Relaxed surfaces of Nd2NI3 (C2/m)

Miller indices refer to the conventional cell with roughly a = 20.8 Å, b = 4.1 Å, c = 13.0 Å, beta = 126.8°. A slab's termination, or an adsorbate's site, needn't be the most stable one. Unless it was free, the lattice is the bulk crystal's, which may come from another functional.

A (20-1) slab (12 I, 4 N and 8 Nd atoms), relaxed in r2SCAN+rVV10:
24
Lattice="4.0747 0 0 2.0374 10.5982 0 0 0 30.7993" pbc="T T F"
I 4.075 8.474 7.661
I 4.075 4.479 7.816
Nd 2.037 6.529 9.137
I 4.075 0.941 9.187
N 2.037 8.134 10.837
Nd 4.075 9.48 10.769
N 2.037 5.01 10.932
Nd 4.075 3.668 10.989
I 2.037 1.619 12.593
Nd 2.037 6.61 12.637
I 4.075 8.705 13.893
I 4.075 4.661 14.11
I 4.075 0.465 16.689
I 2.037 7.019 16.906
I 2.037 3.506 18.206
Nd 4.075 9.113 18.162
Nd 4.075 1.457 19.81
N 2.037 0.116 19.867
Nd 2.037 6.243 20.03
N 4.075 7.59 19.962
I 4.075 4.185 21.612
Nd 4.075 9.194 21.662
I 4.075 0.647 22.983
I 2.037 7.249 23.138

A (40-3) slab (18 I, 6 N and 12 Nd atoms), relaxed in r2SCAN+rVV10:
36
Lattice="4.0747 0 0 2.0374 25.3589 0 0 0 30.2752" pbc="T T F"
I 4.075 8.478 7.624
I 4.075 4.669 9.146
I 2.037 12.601 9.359
Nd 2.037 7.031 9.688
Nd 4.075 10.343 10.198
N 2.037 9.091 10.727
I 4.075 23.761 11.455
I 4.075 1.817 11.741
N 2.037 6.239 11.899
Nd 4.075 5.009 12.427
Nd 2.037 8.359 12.923
I 4.075 20.078 13.039
I 4.075 10.849 13.328
Nd 2.037 22.469 13.525
Nd 2.037 0.463 13.991
N 2.037 24.59 14.529
I 2.037 3.67 14.665
I 4.075 7.067 14.968
I 2.037 13.862 15.307
I 4.075 17.26 15.61
N 2.037 21.698 15.746
Nd 4.075 20.466 16.285
Nd 2.037 23.819 16.75
I 2.037 10.08 16.947
I 2.037 0.851 17.236
Nd 4.075 12.57 17.352
Nd 2.037 15.92 17.848
N 4.075 14.69 18.377
I 2.037 19.113 18.534
I 4.075 22.527 18.82
N 4.075 11.838 19.549
Nd 2.037 10.587 20.077
Nd 4.075 13.898 20.587
I 4.075 8.328 20.916
I 2.037 16.26 21.129
I 2.037 12.451 22.652

A (40-1) slab (18 I, 6 N and 12 Nd atoms), relaxed in r2SCAN+rVV10:
36
Lattice="4.0747 0 0 2.0374 20.6348 0 0 0 31.8425" pbc="T T F"
I 4.075 3.101 7.709
I 4.075 6.952 9.145
Nd 2.037 4.596 9.747
I 4.075 19.585 9.661
Nd 4.075 1.273 10.317
N 2.037 2.539 10.811
I 2.037 9.231 11.847
N 2.037 5.415 11.942
I 2.037 13.089 12.239
Nd 4.075 6.682 12.409
Nd 2.037 3.287 12.988
I 4.075 0.815 13.458
I 2.037 16.756 13.9
Nd 4.075 14.359 14.34
Nd 2.037 10.965 14.695
I 4.075 4.692 14.96
I 4.075 8.415 15.211
N 4.075 12.189 15.256
N 4.075 15.028 16.587
I 4.075 18.802 16.631
I 2.037 1.89 16.882
Nd 2.037 16.252 17.147
Nd 4.075 12.858 17.503
I 2.037 10.461 17.943
I 2.037 5.767 18.384
Nd 4.075 3.295 18.855
Nd 4.075 20.534 19.434
I 2.037 14.128 19.603
N 4.075 1.167 19.9
I 2.037 17.985 19.995
N 4.075 4.043 21.031
Nd 2.037 5.309 21.525
Nd 4.075 1.986 22.096
I 4.075 7.632 22.181
I 4.075 20.265 22.698
I 2.037 3.481 24.133

A (10-1) slab (12 I, 4 N and 8 Nd atoms), relaxed in r2SCAN+rVV10:
24
Lattice="4.0747 0 0 0 15.8679 0 0 0 29.7832" pbc="T T F"
I 2.037 14.806 8.074
I 0 3.369 8.768
Nd 2.037 1.373 10.116
Nd 0 13.905 10.428
I 2.037 11.485 10.479
N 0 0.288 10.934
N 0 13.676 12.768
I 2.037 2.626 13.031
Nd 0 0.116 13.242
Nd 2.037 12.618 13.58
I 2.037 9.363 13.688
I 0 6.004 14.242
I 2.037 15.229 15.541
I 0 11.87 16.095
Nd 0 8.616 16.203
Nd 2.037 5.249 16.542
I 0 2.739 16.752
N 2.037 7.557 17.015
N 2.037 5.078 18.849
I 0 9.748 19.304
Nd 2.037 7.329 19.355
Nd 0 3.992 19.667
I 2.037 1.996 21.015
I 0 6.428 21.709

A (20-1) slab (18 I, 6 N and 12 Nd atoms), relaxed in r2SCAN+rVV10 with the first 12 atoms held:
36
Lattice="4.0747 0 0 2.0374 10.5982 0 0 0 39.664" pbc="T T F"
I 4.075 0.455 16.625
I 2.037 7.003 16.854
I 2.037 3.499 18.14
Nd 4.075 9.102 18.089
Nd 4.075 1.445 19.704
N 2.037 0.107 19.777
N 4.075 7.582 19.887
Nd 2.037 6.243 19.96
I 4.075 4.189 21.524
Nd 4.075 9.185 21.575
I 4.075 0.685 22.81
I 2.037 7.233 23.039
I 4.075 8.46 7.621
I 4.075 4.463 7.775
I 4.075 0.925 9.146
Nd 2.037 6.514 9.096
Nd 4.075 9.465 10.727
N 2.037 8.119 10.796
Nd 4.075 3.653 10.948
N 2.037 4.994 10.89
I 2.037 1.604 12.552
Nd 2.037 6.595 12.595
I 4.075 8.688 13.851
I 4.075 4.644 14.067
I 2.037 3.044 25.597
I 4.075 9.598 25.813
Nd 4.075 1.094 27.069
I 4.075 6.084 27.112
Nd 2.037 4.035 28.716
N 4.075 2.694 28.774
Nd 4.075 8.821 28.937
N 2.037 10.167 28.868
I 2.037 6.763 30.518
Nd 4.075 1.174 30.568
I 2.037 3.225 31.889
I 4.075 9.826 32.043
